Relaxed structures from a DFT study of the C54 TiSi2(001) / 4 atomic planes of hcp Ti(0001) / bcc Mo(110) junction

They can include metastable forms and reference structures, such as a clean host or a free molecule. Learned potentials proposed many of the starting structures, and made any amorphous part.

The stack (104 Mo, 70 Si and 111 Ti atoms), relaxed in r2SCAN under constraints:
285
Lattice="12.8294 0 0 6.2543 11.1987 0 0 0 43" pbc="T T F"
Ti 6.415 0 6.504
Si 9.186 0.538 6.5
Si 11.868 1.062 6.5
Ti 1.81 1.6 6.504
Si 4.581 2.138 6.5
Si 7.263 2.662 6.5
Ti 10.034 3.2 6.504
Si 12.805 3.737 6.5
Si 2.659 4.262 6.5
Ti 5.43 4.799 6.504
Si 8.2 5.337 6.5
Si 10.883 5.861 6.5
Ti 13.654 6.399 6.504
Si 16.425 6.937 6.5
Si 6.278 7.461 6.5
Ti 9.049 7.999 6.504
Si 11.82 8.537 6.5
Si 14.503 9.061 6.5
Ti 17.274 9.599 6.504
Si 7.215 10.137 6.5
Si 9.898 10.661 6.5
Ti 0 0 8.613
Si 2.771 0.538 8.617
Si 5.454 1.062 8.617
Ti 8.225 1.6 8.613
Si 10.995 2.138 8.617
Si 13.678 2.662 8.617
Ti 3.62 3.2 8.613
Si 6.391 3.737 8.617
Si 9.073 4.262 8.617
Ti 11.844 4.799 8.613
Si 14.615 5.337 8.617
Si 4.468 5.861 8.617
Ti 7.239 6.399 8.613
Si 10.01 6.937 8.617
Si 12.693 7.461 8.617
Ti 15.464 7.999 8.613
Si 5.406 8.537 8.617
Si 8.088 9.061 8.617
Ti 10.859 9.599 8.613
Si 13.63 10.137 8.617
Si 16.313 10.661 8.617
Ti 10.52 0.811 10.732
Si 13.235 1.389 10.709
Si 8.707 2.942 10.749
Ti 14.141 4.008 10.749
Si 14.982 6.659 10.745
Si 10.457 8.206 10.705
Ti 13.165 8.791 10.73
Si 15.947 9.336 10.745
Ti 8.559 10.399 10.715
Si 7.738 0.265 10.753
Si 3.151 1.86 10.785
Ti 5.931 2.398 10.758
Si 11.363 3.458 10.775
Si 4.11 4.526 10.761
Si 6.751 5.074 10.763
Ti 9.551 5.589 10.754
Si 12.326 6.143 10.771
Ti 4.932 7.198 10.755
Si 7.71 7.739 10.781
Si 5.794 9.854 10.763
Si 11.322 10.941 10.764
Si 1.39 0.448 12.708
Si 9.467 9.141 12.708
Si 12.334 9.938 12.781
Si 17.624 10.882 12.779
Ti 4.069 0.683 12.943
Si 6.903 1.381 12.878
Si 9.588 1.863 12.87
Ti 12.382 2.368 12.901
Si 2.292 3.032 12.863
Si 4.966 3.41 12.91
Ti 7.702 3.979 12.868
Si 10.522 4.471 12.885
Si 13.162 5.119 12.862
Ti 3.146 5.612 12.865
Si 5.882 6.182 12.92
Si 8.553 6.561 12.854
Ti 11.312 7.241 12.9
Si 14.1 7.743 12.856
Si 16.791 8.221 12.858
Ti 6.789 8.908 12.949
Ti 14.977 10.4 12.888
Si 8.588 10.398 14.644
Si 12.709 0.152 14.712
Si 10.983 9.469 14.699
Ti 2.004 1.682 14.919
Ti 13.8 6.36 14.948
Ti 8.818 7.898 14.907
Ti 17.102 9.616 14.924
Ti 6.621 0.004 14.968
Si 9.348 0.618 15.023
Si 4.724 1.998 15.017
Ti 9.88 3.24 14.986
Ti 5.422 4.776 15.009
Si 6.097 7.621 15.046
Si 14.361 8.977 15.015
Si 7.259 2.659 15.104
Si 2.799 4.299 15.066
Si 8.023 5.303 15.062
Si 16.404 6.995 15.069
Si 12.469 2.489 15.516
Si 11.826 4.833 15.464
Si 11.214 7.166 15.498
Ti 7.085 9.656 16.63
Ti 10.112 11.156 16.656
Ti 12.441 9.17 16.924
Ti 11.249 0.482 16.963
Ti 9.639 5.418 17.007
Ti 3.594 2.839 17.129
Ti 14.011 4.287 17.062
Ti 6.102 1.458 17.227
Ti 8.78 1.963 17.153
Ti 7.161 6.736 17.159
Ti 14.824 7.595 17.16
Ti 4.667 8.322 17.205
Ti 15.114 10.358 17.175
Ti 3.982 5.585 17.252
Ti 6.993 4.076 17.35
Ti 9.697 8.202 17.407
Ti 1.131 1.489 17.457
Ti 11.353 3.365 17.558
Ti 12.255 6.316 17.583
Ti 13.269 10.749 19.247
Ti 10.706 9.656 19.318
Ti 18.366 10.188 19.294
Ti 8.258 11.042 19.309
Ti 9.731 0.685 19.437
Ti 4.395 1.274 19.41
Ti 15.23 5.931 19.435
Ti 7.689 8.369 19.439
Ti 2.273 3.12 19.529
Ti 4.943 4.091 19.476
Ti 10.286 6.461 19.524
Ti 5.244 7.008 19.482
Ti 13.043 7.938 19.492
Ti 15.775 8.895 19.489
Ti 12.278 1.776 19.6
Ti 7.266 2.413 19.596
Ti 9.752 3.628 19.56
Ti 12.712 4.676 19.641
Ti 7.653 5.497 19.603
Ti 9.599 8.081 21.631
Ti 6.239 0.924 21.728
Ti 1.288 1.639 21.741
Ti 12.262 9.322 21.724
Ti 7.109 9.998 21.742
Ti 14.884 10.492 21.73
Ti 9.787 10.933 21.723
Ti 11.306 0.373 21.783
Ti 8.996 2.145 21.807
Ti 3.951 2.724 21.846
Ti 11.586 3.429 21.817
Ti 6.634 3.95 21.847
Ti 4.209 5.745 21.842
Ti 11.978 6.391 21.767
Ti 14.693 7.529 21.775
Ti 17.464 8.702 21.821
Ti 14.399 4.631 21.852
Ti 9.222 5.111 21.854
Ti 6.876 6.826 21.937
Ti 7.964 8.4 23.938
Ti 4.629 0.987 24.042
Ti 12.417 1.985 24.049
Ti 10.579 9.254 24.008
Ti 1.959 0.311 24.061
Ti 9.712 0.652 24.102
Ti 7.254 2.204 24.093
Ti 2.264 3.254 24.095
Ti 9.927 3.517 24.126
Ti 4.918 4.107 24.057
Ti 12.663 4.856 24.07
Ti 15.437 6.176 24.124
Ti 10.21 6.406 24.057
Ti 13 7.689 24.058
Ti 15.741 9.022 24.06
Ti 18.416 10.281 24.118
Ti 13.272 10.535 24.063
Ti 5.309 7.355 24.25
Ti 7.51 5.223 24.289
Mo 11.049 1.432 26.335
Mo 11.327 4.159 26.331
Mo 14.025 5.684 26.332
Mo 11.619 6.876 26.309
Mo 14.331 8.392 26.32
Mo 11.904 9.567 26.327
Mo 9.431 10.565 26.338
Mo 14.613 11.11 26.328
Mo 0.655 0.311 26.395
Mo 5.916 1.067 26.373
Mo 3.399 2.003 26.351
Mo 8.609 2.644 26.355
Mo 13.743 2.993 26.354
Mo 6.185 3.796 26.412
Mo 3.623 4.626 26.404
Mo 8.902 5.332 26.427
Mo 16.761 7.238 26.428
Mo 9.194 7.946 26.351
Mo 6.666 8.797 26.385
Mo 17.047 9.904 26.36
Mo 4.518 0.177 28.609
Mo 9.699 0.679 28.566
Mo 2.053 1.185 28.622
Mo 7.236 1.771 28.577
Mo 12.421 2.27 28.574
Mo 4.777 2.83 28.645
Mo 9.967 3.352 28.575
Mo 2.308 3.854 28.612
Mo 7.487 4.464 28.615
Mo 12.68 4.946 28.566
Mo 5.044 5.476 28.648
Mo 10.23 6.036 28.578
Mo 15.411 6.534 28.594
Mo 7.768 7.091 28.632
Mo 12.963 7.622 28.562
Mo 5.334 8.097 28.616
Mo 10.512 8.709 28.596
Mo 15.684 9.206 28.575
Mo 8.048 9.727 28.633
Mo 13.229 10.294 28.563
Mo 18.417 10.787 28.589
Mo 11.057 1.478 30.84
Mo 8.604 2.553 30.839
Mo 13.782 3.083 30.849
Mo 11.328 4.15 30.843
Mo 14.048 5.749 30.846
Mo 11.598 6.817 30.845
Mo 14.317 8.417 30.843
Mo 11.864 9.48 30.843
Mo 17.044 10.009 30.84
Mo 14.589 11.084 30.837
Mo 0.685 0.419 30.856
Mo 5.881 0.943 30.857
Mo 3.415 2.014 30.86
Mo 6.146 3.605 30.868
Mo 3.679 4.688 30.863
Mo 8.877 5.209 30.861
Mo 6.411 6.281 30.874
Mo 16.769 7.355 30.863
Mo 9.14 7.875 30.857
Mo 6.675 8.955 30.867
Mo 9.407 10.543 30.859
Mo 4.512 0.149 33.112
Mo 9.697 0.682 33.112
Mo 2.053 1.215 33.112
Mo 7.238 1.749 33.112
Mo 12.424 2.282 33.112
Mo 4.779 2.815 33.112
Mo 9.965 3.348 33.112
Mo 2.32 3.882 33.112
Mo 7.506 4.415 33.112
Mo 12.691 4.948 33.112
Mo 5.047 5.481 33.112
Mo 10.232 6.015 33.112
Mo 15.417 6.548 33.112
Mo 7.773 7.081 33.112
Mo 12.958 7.615 33.112
Mo 5.314 8.148 33.112
Mo 10.499 8.681 33.112
Mo 15.684 9.214 33.112
Mo 8.04 9.748 33.112
Mo 13.225 10.281 33.112
Mo 18.411 10.814 33.112
Mo 0.69 0.415 35.371
Mo 5.875 0.949 35.371
Mo 11.06 1.482 35.371
Mo 3.416 2.015 35.371
Mo 8.601 2.548 35.371
Mo 13.787 3.082 35.371
Mo 6.143 3.615 35.371
Mo 11.328 4.148 35.371
Mo 3.684 4.682 35.371
Mo 8.869 5.215 35.371
Mo 14.054 5.748 35.371
Mo 6.41 6.281 35.371
Mo 11.595 6.815 35.371
Mo 16.78 7.348 35.371
Mo 9.136 7.881 35.371
Mo 14.321 8.414 35.371
Mo 6.677 8.948 35.371
Mo 11.862 9.481 35.371
Mo 17.047 10.014 35.371
Mo 9.403 10.548 35.371
Mo 14.589 11.081 35.371

The stack (105 Mo, 70 Si and 111 Ti atoms, net moment 0.9 μB), relaxed in r2SCAN under constraints:
286
Lattice="12.8294 0 0 6.2543 11.1987 0 0 0 43" pbc="T T F"
Ti 6.415 0 6.504
Si 9.186 0.538 6.5
Si 11.868 1.062 6.5
Ti 1.81 1.6 6.504
Si 4.581 2.138 6.5
Si 7.263 2.662 6.5
Ti 10.034 3.2 6.504
Si 12.805 3.737 6.5
Si 2.659 4.262 6.5
Ti 5.43 4.799 6.504
Si 8.2 5.337 6.5
Si 10.883 5.861 6.5
Ti 13.654 6.399 6.504
Si 16.425 6.937 6.5
Si 6.278 7.461 6.5
Ti 9.049 7.999 6.504
Si 11.82 8.537 6.5
Si 14.503 9.061 6.5
Ti 17.274 9.599 6.504
Si 7.215 10.137 6.5
Si 9.898 10.661 6.5
Ti 0 0 8.613
Si 2.771 0.538 8.617
Si 5.454 1.062 8.617
Ti 8.225 1.6 8.613
Si 10.995 2.138 8.617
Si 13.678 2.662 8.617
Ti 3.62 3.2 8.613
Si 6.391 3.737 8.617
Si 9.073 4.262 8.617
Ti 11.844 4.799 8.613
Si 14.615 5.337 8.617
Si 4.468 5.861 8.617
Ti 7.239 6.399 8.613
Si 10.01 6.937 8.617
Si 12.693 7.461 8.617
Ti 15.464 7.999 8.613
Si 5.406 8.537 8.617
Si 8.088 9.061 8.617
Ti 10.859 9.599 8.613
Si 13.63 10.137 8.617
Si 16.313 10.661 8.617
Ti 10.518 0.813 10.73
Si 13.235 1.389 10.709
Si 8.708 2.941 10.749
Si 14.98 6.66 10.747
Si 10.457 8.205 10.705
Ti 13.164 8.791 10.731
Si 15.945 9.336 10.744
Ti 8.558 10.398 10.714
Si 7.736 0.264 10.751
Si 3.15 1.86 10.785
Ti 5.93 2.399 10.756
Si 11.363 3.458 10.774
Ti 14.141 4.008 10.75
Si 4.108 4.526 10.761
Si 6.75 5.074 10.762
Ti 9.551 5.589 10.752
Si 12.326 6.143 10.771
Ti 4.931 7.198 10.754
Si 7.711 7.739 10.78
Si 5.793 9.854 10.76
Si 11.322 10.941 10.765
Si 1.388 0.446 12.708
Si 9.469 9.141 12.709
Si 12.328 9.935 12.785
Si 17.621 10.881 12.772
Ti 4.065 0.683 12.941
Si 6.901 1.38 12.875
Si 9.587 1.865 12.87
Ti 12.381 2.366 12.9
Si 2.289 3.026 12.867
Si 4.962 3.407 12.909
Ti 7.703 3.979 12.863
Si 10.531 4.472 12.883
Si 13.154 5.119 12.863
Ti 3.143 5.61 12.866
Si 5.882 6.178 12.916
Si 8.552 6.56 12.85
Ti 11.313 7.24 12.901
Si 14.1 7.745 12.86
Si 16.785 8.221 12.855
Ti 6.786 8.906 12.941
Ti 14.975 10.399 12.888
Si 8.598 10.396 14.64
Si 12.699 0.157 14.7
Si 10.987 9.462 14.716
Ti 1.995 1.67 14.931
Ti 8.814 7.894 14.905
Ti 17.095 9.617 14.919
Ti 6.618 0.007 14.965
Si 9.339 0.614 15.028
Si 4.72 1.994 15.011
Ti 9.887 3.242 14.989
Ti 5.422 4.773 15.009
Ti 13.795 6.363 14.955
Si 6.082 7.623 15.035
Si 14.362 8.991 15.027
Si 7.268 2.652 15.094
Si 2.781 4.296 15.059
Si 8.038 5.295 15.055
Si 16.388 7.005 15.071
Si 12.464 2.5 15.515
Si 11.825 4.839 15.514
Si 11.231 7.165 15.501
Ti 7.061 9.679 16.591
Ti 10.127 11.163 16.659
Ti 12.45 9.189 16.94
Ti 11.239 0.496 16.956
Ti 9.639 5.442 17.018
Ti 3.576 2.833 17.109
Ti 14.005 4.305 17.069
Ti 7.148 6.722 17.129
Ti 6.111 1.481 17.219
Ti 8.788 1.969 17.158
Ti 3.971 5.574 17.241
Ti 14.822 7.618 17.169
Ti 17.487 8.381 17.215
Ti 15.114 10.369 17.212
Ti 7.022 4.076 17.328
Ti 9.732 8.241 17.366
Ti 1.058 1.53 17.509
Ti 11.359 3.355 17.579
Ti 12.261 6.327 17.623
Ti 18.384 10.228 19.31
Ti 13.274 10.794 19.271
Ti 8.312 11.033 19.292
Ti 4.422 1.292 19.388
Ti 4.986 4.085 19.407
Ti 5.278 7.002 19.422
Ti 7.72 8.371 19.366
Ti 10.732 9.669 19.353
Ti 9.746 0.722 19.475
Ti 2.287 3.137 19.52
Ti 15.183 5.951 19.461
Ti 10.3 6.57 19.541
Ti 13.074 7.987 19.51
Ti 15.759 8.901 19.549
Ti 7.307 2.439 19.605
Ti 9.816 3.677 19.581
Ti 7.707 5.498 19.556
Ti 12.249 1.812 19.712
Ti 12.689 4.676 19.698
Ti 6.253 1.037 21.744
Ti 1.333 1.491 21.665
Ti 4.197 5.657 21.713
Ti 9.562 8.207 21.694
Ti 17.458 8.589 21.737
Ti 7.141 9.903 21.692
Ti 9.85 11.06 21.721
Ti 11.294 0.225 21.833
Ti 3.975 2.797 21.785
Ti 6.603 4.069 21.789
Ti 12.019 6.476 21.826
Ti 6.914 6.931 21.802
Ti 14.672 7.406 21.844
Ti 12.326 9.392 21.785
Ti 14.866 10.568 21.787
Ti 9.07 2.253 21.864
Ti 11.604 3.428 21.921
Ti 14.364 4.439 21.874
Ti 9.313 5.206 21.854
Ti 12.447 1.749 23.99
Ti 15.723 8.995 23.982
Ti 10.637 9.566 24.044
Ti 9.772 0.906 24.149
Ti 4.639 1.193 24.077
Ti 7.341 2.546 24.068
Ti 2.217 2.758 24.095
Ti 4.907 4.065 24.089
Ti 12.71 5.032 24.124
Ti 7.633 5.391 24.117
Ti 15.399 5.802 24.085
Ti 10.346 6.762 24.077
Ti 5.179 6.917 24.082
Ti 13.079 8.018 24.121
Ti 7.915 8.252 24.05
Ti 5.524 9.831 24.094
Ti 13.339 10.916 24.109
Ti 8.18 11.085 24.058
Ti 10.061 3.87 24.185
Mo 3.289 0.388 26.339
Mo 5.989 1.928 26.344
Mo 9.267 8.885 26.333
Mo 8.408 0.826 26.424
Mo 0.847 1.466 26.392
Mo 11.171 2.454 26.402
Mo 3.573 3.079 26.374
Mo 8.687 3.484 26.388
Mo 13.923 4.101 26.388
Mo 6.274 4.638 26.354
Mo 11.398 5.099 26.445
Mo 3.852 5.741 26.416
Mo 8.973 6.186 26.357
Mo 14.156 6.739 26.395
Mo 6.557 7.347 26.354
Mo 11.68 7.75 26.383
Mo 16.92 8.383 26.382
Mo 14.418 9.379 26.406
Mo 6.847 10.011 26.389
Mo 11.964 10.425 26.355
Mo 17.174 11.019 26.379
Mo 7.087 0.076 28.621
Mo 4.629 1.148 28.596
Mo 9.821 1.663 28.649
Mo 2.171 2.227 28.622
Mo 7.353 2.748 28.612
Mo 4.898 3.817 28.607
Mo 10.08 4.339 28.635
Mo 7.62 5.417 28.602
Mo 5.161 6.494 28.618
Mo 10.343 7.018 28.615
Mo 7.888 8.085 28.601
Mo 13.075 8.599 28.634
Mo 5.429 9.166 28.635
Mo 10.616 9.679 28.597
Mo 8.159 10.753 28.605
Mo 12.275 0.625 28.662
Mo 12.543 3.275 28.676
Mo 15.265 4.895 28.653
Mo 12.809 5.934 28.661
Mo 15.533 7.554 28.672
Mo 15.802 10.201 28.668
Mo 3.268 0.35 30.873
Mo 8.443 0.884 30.888
Mo 0.814 1.407 30.89
Mo 5.989 1.948 30.876
Mo 11.173 2.486 30.895
Mo 3.537 3.012 30.879
Mo 8.711 3.548 30.88
Mo 13.907 4.076 30.892
Mo 6.259 4.618 30.876
Mo 11.436 5.153 30.891
Mo 3.806 5.676 30.888
Mo 8.98 6.215 30.875
Mo 14.168 6.75 30.893
Mo 6.529 7.283 30.876
Mo 11.704 7.817 30.882
Mo 16.901 8.341 30.893
Mo 9.251 8.884 30.874
Mo 14.431 9.42 30.893
Mo 6.798 9.944 30.883
Mo 11.973 10.48 30.875
Mo 17.165 11.012 30.892
Mo 7.086 0.081 33.142
Mo 12.271 0.614 33.142
Mo 4.627 1.148 33.142
Mo 9.812 1.681 33.142
Mo 2.168 2.214 33.142
Mo 7.354 2.748 33.142
Mo 12.539 3.281 33.142
Mo 4.895 3.814 33.142
Mo 10.08 4.347 33.142
Mo 15.265 4.881 33.142
Mo 7.621 5.414 33.142
Mo 12.806 5.947 33.142
Mo 5.162 6.48 33.142
Mo 10.347 7.014 33.142
Mo 15.532 7.547 33.142
Mo 7.888 8.08 33.142
Mo 13.073 8.614 33.142
Mo 5.429 9.147 33.142
Mo 10.614 9.68 33.142
Mo 15.8 10.213 33.142
Mo 8.155 10.747 33.142
Mo 3.264 0.348 35.401
Mo 8.449 0.881 35.401
Mo 0.805 1.414 35.401
Mo 5.99 1.948 35.401
Mo 11.176 2.481 35.401
Mo 3.531 3.014 35.401
Mo 8.717 3.547 35.401
Mo 13.902 4.081 35.401
Mo 6.258 4.614 35.401
Mo 11.443 5.147 35.401
Mo 3.799 5.681 35.401
Mo 8.984 6.214 35.401
Mo 14.169 6.747 35.401
Mo 6.525 7.28 35.401
Mo 11.71 7.814 35.401
Mo 16.895 8.347 35.401
Mo 9.251 8.88 35.401
Mo 14.436 9.413 35.401
Mo 6.792 9.947 35.401
Mo 11.977 10.48 35.401
Mo 17.163 11.013 35.401

One of the parted halves (70 Si and 35 Ti atoms), relaxed in r2SCAN with the first 42 atoms held:
105
Lattice="12.8294 0 0 6.2543 11.1987 0 0 0 43" pbc="T T F"
Ti 6.415 0 6.504
Si 9.186 0.538 6.5
Si 11.868 1.062 6.5
Ti 1.81 1.6 6.504
Si 4.581 2.138 6.5
Si 7.263 2.662 6.5
Ti 10.034 3.2 6.504
Si 12.805 3.737 6.5
Si 2.659 4.262 6.5
Ti 5.43 4.799 6.504
Si 8.2 5.337 6.5
Si 10.883 5.861 6.5
Ti 13.654 6.399 6.504
Si 16.425 6.937 6.5
Si 6.278 7.461 6.5
Ti 9.049 7.999 6.504
Si 11.82 8.537 6.5
Si 14.503 9.061 6.5
Ti 17.274 9.599 6.504
Si 7.215 10.137 6.5
Si 9.898 10.661 6.5
Ti 0 0 8.613
Si 2.771 0.538 8.617
Si 5.454 1.062 8.617
Ti 8.225 1.6 8.613
Si 10.995 2.138 8.617
Si 13.678 2.662 8.617
Ti 3.62 3.2 8.613
Si 6.391 3.737 8.617
Si 9.073 4.262 8.617
Ti 11.844 4.799 8.613
Si 14.615 5.337 8.617
Si 4.468 5.861 8.617
Ti 7.239 6.399 8.613
Si 10.01 6.937 8.617
Si 12.693 7.461 8.617
Ti 15.464 7.999 8.613
Si 5.406 8.537 8.617
Si 8.088 9.061 8.617
Ti 10.859 9.599 8.613
Si 13.63 10.137 8.617
Si 16.313 10.661 8.617
Ti 10.527 0.8 10.739
Ti 5.922 2.4 10.739
Ti 14.147 4 10.739
Ti 9.543 5.6 10.739
Ti 4.937 7.199 10.739
Ti 13.162 8.799 10.739
Ti 8.557 10.399 10.739
Si 7.755 0.25 10.751
Si 13.299 1.35 10.751
Si 3.15 1.85 10.751
Si 8.695 2.95 10.751
Si 11.374 3.449 10.751
Si 4.09 4.549 10.751
Si 6.77 5.049 10.751
Si 12.314 6.149 10.75
Si 14.995 6.649 10.751
Si 7.709 7.749 10.751
Si 10.39 8.249 10.75
Si 15.934 9.349 10.751
Si 5.785 9.849 10.751
Si 11.329 10.948 10.75
Si 1.362 0.275 12.832
Si 6.864 1.325 12.831
Si 9.586 1.874 12.832
Si 2.259 2.926 12.832
Si 4.982 3.474 12.832
Si 10.483 4.526 12.832
Si 13.207 5.075 12.831
Si 5.879 6.125 12.831
Si 8.601 6.675 12.831
Si 14.103 7.725 12.831
Si 16.826 8.274 12.832
Si 9.498 9.325 12.831
Si 12.221 9.873 12.831
Si 17.723 10.924 12.832
Ti 4.113 0.8 12.934
Ti 12.337 2.4 12.936
Ti 7.733 4 12.936
Ti 3.128 5.6 12.934
Ti 11.352 7.199 12.933
Ti 6.748 8.799 12.936
Ti 14.972 10.4 12.935
Ti 6.413 0 14.92
Ti 1.81 1.601 14.921
Ti 10.035 3.201 14.92
Ti 5.43 4.799 14.921
Ti 13.653 6.4 14.922
Ti 9.05 8 14.921
Ti 17.271 9.599 14.921
Si 9.25 0.726 14.969
Si 11.81 0.872 14.968
Si 4.639 2.323 14.968
Si 7.198 2.475 14.966
Si 12.869 3.923 14.966
Si 2.598 4.079 14.968
Si 8.269 5.524 14.967
Si 10.826 5.678 14.968
Si 16.485 7.123 14.968
Si 6.215 7.275 14.967
Si 11.883 8.718 14.967
Si 14.44 8.878 14.966
Si 7.288 10.32 14.968
Si 9.846 10.475 14.966

One of the parted halves (105 Mo and 76 Ti atoms), relaxed in r2SCAN with the first 42 atoms held:
181
Lattice="12.8294 0 0 6.2543 11.1987 0 0 0 43" pbc="T T F"
Mo 7.086 0.081 33.142
Mo 12.271 0.614 33.142
Mo 4.627 1.148 33.142
Mo 9.812 1.681 33.142
Mo 2.168 2.214 33.142
Mo 7.354 2.748 33.142
Mo 12.539 3.281 33.142
Mo 4.895 3.814 33.142
Mo 10.08 4.347 33.142
Mo 15.265 4.881 33.142
Mo 7.621 5.414 33.142
Mo 12.806 5.947 33.142
Mo 5.162 6.48 33.142
Mo 10.347 7.014 33.142
Mo 15.532 7.547 33.142
Mo 7.888 8.08 33.142
Mo 13.073 8.614 33.142
Mo 5.429 9.147 33.142
Mo 10.614 9.68 33.142
Mo 15.8 10.213 33.142
Mo 8.155 10.747 33.142
Mo 3.264 0.348 35.401
Mo 8.449 0.881 35.401
Mo 0.805 1.414 35.401
Mo 5.99 1.948 35.401
Mo 11.176 2.481 35.401
Mo 3.531 3.014 35.401
Mo 8.717 3.547 35.401
Mo 13.902 4.081 35.401
Mo 6.258 4.614 35.401
Mo 11.443 5.147 35.401
Mo 3.799 5.681 35.401
Mo 8.984 6.214 35.401
Mo 14.169 6.747 35.401
Mo 6.525 7.28 35.401
Mo 11.71 7.814 35.401
Mo 16.895 8.347 35.401
Mo 9.251 8.88 35.401
Mo 14.436 9.413 35.401
Mo 6.792 9.947 35.401
Mo 11.977 10.48 35.401
Mo 17.163 11.013 35.401
Ti 3.91 2.79 17.238
Ti 6.613 3.971 17.243
Ti 14.351 4.569 17.245
Ti 6.902 6.917 17.234
Ti 7.183 9.856 17.236
Ti 9.893 11.037 17.231
Ti 11.386 0.446 17.266
Ti 6.309 1.028 17.26
Ti 1.215 1.608 17.267
Ti 9.01 2.208 17.276
Ti 11.696 3.38 17.308
Ti 9.297 5.152 17.251
Ti 4.199 5.725 17.251
Ti 11.996 6.325 17.298
Ti 14.668 7.511 17.29
Ti 9.583 8.102 17.263
Ti 17.33 8.682 17.259
Ti 12.283 9.287 17.254
Ti 14.971 10.448 17.306
Ti 1.945 0.052 19.376
Ti 9.698 0.682 19.434
Ti 4.602 1.257 19.388
Ti 12.365 1.823 19.445
Ti 7.307 2.442 19.4
Ti 2.218 3.028 19.388
Ti 9.983 3.638 19.42
Ti 4.919 4.185 19.384
Ti 12.688 4.797 19.448
Ti 7.598 5.387 19.387
Ti 15.342 5.951 19.418
Ti 10.279 6.565 19.405
Ti 5.208 7.135 19.382
Ti 12.965 7.769 19.425
Ti 7.879 8.324 19.391
Ti 15.655 8.907 19.447
Ti 10.588 9.515 19.395
Ti 18.325 10.092 19.398
Ti 13.258 10.701 19.412
Ti 11.365 0.324 21.83
Ti 6.319 1.063 21.79
Ti 1.266 1.523 21.774
Ti 9.02 2.26 21.83
Ti 3.907 2.764 21.769
Ti 11.662 3.376 21.837
Ti 6.602 3.986 21.775
Ti 14.368 4.445 21.816
Ti 9.31 5.201 21.807
Ti 4.222 5.673 21.77
Ti 11.976 6.386 21.831
Ti 6.888 6.897 21.771
Ti 14.638 7.433 21.833
Ti 9.589 8.121 21.778
Ti 17.374 8.579 21.79
Ti 12.3 9.335 21.82
Ti 7.184 9.826 21.771
Ti 14.937 10.493 21.834
Ti 9.87 11.037 21.773
Ti 12.414 1.777 24.027
Ti 15.698 8.943 24.023
Ti 9.757 0.866 24.106
Ti 4.637 1.196 24.064
Ti 7.36 2.538 24.079
Ti 2.218 2.785 24.088
Ti 10.068 3.838 24.12
Ti 4.909 4.047 24.073
Ti 12.719 4.933 24.072
Ti 7.632 5.374 24.069
Ti 15.378 5.808 24.062
Ti 10.349 6.717 24.095
Ti 5.196 6.921 24.09
Ti 13.05 7.968 24.113
Ti 7.9 8.22 24.064
Ti 10.624 9.555 24.071
Ti 18.336 9.875 24.084
Ti 13.336 10.887 24.115
Ti 8.176 11.079 24.086
Mo 3.287 0.386 26.349
Mo 5.986 1.927 26.348
Mo 6.273 4.633 26.346
Mo 9.258 8.879 26.345
Mo 8.404 0.827 26.422
Mo 0.843 1.46 26.404
Mo 11.153 2.455 26.398
Mo 3.57 3.075 26.373
Mo 8.687 3.486 26.378
Mo 13.915 4.098 26.385
Mo 11.399 5.099 26.427
Mo 3.845 5.736 26.409
Mo 8.97 6.175 26.354
Mo 14.154 6.734 26.387
Mo 6.556 7.334 26.358
Mo 11.673 7.751 26.397
Mo 16.921 8.38 26.393
Mo 14.405 9.376 26.411
Mo 6.838 10.007 26.396
Mo 11.957 10.427 26.362
Mo 17.162 11.016 26.381
Mo 7.084 0.074 28.625
Mo 4.626 1.148 28.599
Mo 9.816 1.664 28.649
Mo 2.168 2.229 28.624
Mo 7.35 2.747 28.611
Mo 4.895 3.816 28.606
Mo 10.079 4.335 28.631
Mo 7.619 5.413 28.6
Mo 5.161 6.49 28.616
Mo 10.344 7.012 28.618
Mo 7.888 8.081 28.602
Mo 13.075 8.597 28.637
Mo 5.428 9.163 28.636
Mo 10.613 9.679 28.603
Mo 8.156 10.751 28.611
Mo 12.271 0.626 28.664
Mo 12.54 3.277 28.675
Mo 15.264 4.896 28.651
Mo 12.809 5.932 28.661
Mo 15.533 7.553 28.673
Mo 15.801 10.203 28.671
Mo 3.267 0.35 30.875
Mo 8.442 0.884 30.888
Mo 0.812 1.408 30.89
Mo 5.988 1.948 30.875
Mo 11.172 2.486 30.894
Mo 3.536 3.013 30.879
Mo 8.711 3.547 30.879
Mo 13.906 4.076 30.893
Mo 6.258 4.617 30.875
Mo 11.436 5.152 30.891
Mo 3.805 5.675 30.887
Mo 8.98 6.213 30.875
Mo 14.168 6.749 30.894
Mo 6.529 7.282 30.876
Mo 11.704 7.815 30.883
Mo 16.901 8.34 30.892
Mo 9.25 8.882 30.875
Mo 14.431 9.419 30.893
Mo 6.798 9.943 30.883
Mo 11.972 10.479 30.876
Mo 17.164 11.012 30.893
